Relaxed crystal structures

NaPS3 (P21/m), relaxed in r2SCAN:
{"group": "P2_1/m", "cell": {"a": 6.742, "b": 7.892, "c": 9.063, "beta": 91.46}, "sites": [["Na", "4f", 0.1949, 0.0155, 0.301], ["P", "2e", 0.7154, 0.25, 0.3754], ["P", "2e", 0.8344, 0.25, 0.0688], ["S", "2e", 0.1276, 0.25, 0.0571], ["S", "2e", 0.4576, 0.25, 0.4751], ["S", "2e", 0.6694, 0.25, 0.8871], ["S", "2e", 0.9553, 0.25, 0.5095], ["S", "4f", 0.2639, 0.5529, 0.7836]]}

NaLiTa2S4 (P-3m1), relaxed in r2SCAN:
{"group": "P-3m1", "cell": {"a": 3.37, "c": 13.549}, "sites": [["Na", "1a", 0, 0, 0], ["Li", "1b", 0, 0, 0.5], ["Ta", "2c", 0, 0, 0.2626], ["S", "2d", "1/3", "2/3", 0.1474], ["S", "2d", "1/3", "2/3", 0.378]]}

NaLiTa2S4 (Pnnm), relaxed in r2SCAN:
{"group": "Pnnm", "cell": {"a": 13.65, "b": 5.843, "c": 3.371}, "sites": [["Na", "2a", 0, 0, 0], ["Li", "2d", 0, 0.5, 0.5], ["Ta", "4g", 0.2495, 0, 0], ["S", "4g", 0.1347, 0.3374, 0], ["S", "4g", 0.3635, 0.3293, 0]]}

NaTaWS4 (Pmma), relaxed in r2SCAN:
{"group": "Pmma", "cell": {"a": 14.617, "b": 3.29, "c": 5.648}, "sites": [["Na", "2a", 0, 0, 0], ["Ta", "2e", 0.25, 0, 0.02], ["W", "2f", 0.25, 0.5, 0.5119], ["S", "4i", 0.1437, 0, 0.3546], ["S", "4j", 0.1436, 0.5, 0.8437]]}

NaTaWS4 (P2/m), no spin, relaxed in r2SCAN:
{"group": "P2/m", "cell": {"a": 13.669, "b": 3.295, "c": 5.71, "beta": 89.96}, "sites": [["Na", "1a", 0, 0, 0], ["Na", "1f", 0, 0.5, 0.5], ["Ta", "2m", 0.2632, 0, 0.001], ["W", "2n", 0.2608, 0.5, 0.4994], ["S", "2m", 0.1485, 0, 0.3357], ["S", "2m", 0.3737, 0, 0.3383], ["S", "2n", 0.1474, 0.5, 0.8304], ["S", "2n", 0.3759, 0.5, 0.8271]]}

Na2Li3Ta5S10 (R3m), relaxed in r2SCAN:
{"group": "R3m", "cell": {"a": 3.365, "c": 100.712}, "sites": [["Li", "3a", 0, 0, 0], ["Li", "3a", 0, 0, 0.1345], ["Li", "3a", 0, 0, 0.1984], ["Na", "3a", 0, 0, 0.0672], ["Na", "3a", 0, 0, 0.2658], ["Ta", "3a", 0, 0, 0.0318], ["Ta", "3a", 0, 0, 0.1025], ["Ta", "3a", 0, 0, 0.1664], ["Ta", "3a", 0, 0, 0.2304], ["Ta", "3a", 0, 0, 0.3011], ["S", "3a", 0, 0, 0.3496], ["S", "3a", 0, 0, 0.3806], ["S", "3a", 0, 0, 0.4842], ["S", "3a", 0, 0, 0.5153], ["S", "3a", 0, 0, 0.6189], ["S", "3a", 0, 0, 0.65], ["S", "3a", 0, 0, 0.7537], ["S", "3a", 0, 0, 0.7847], ["S", "3a", 0, 0, 0.8815], ["S", "3a", 0, 0, 0.9126]]}
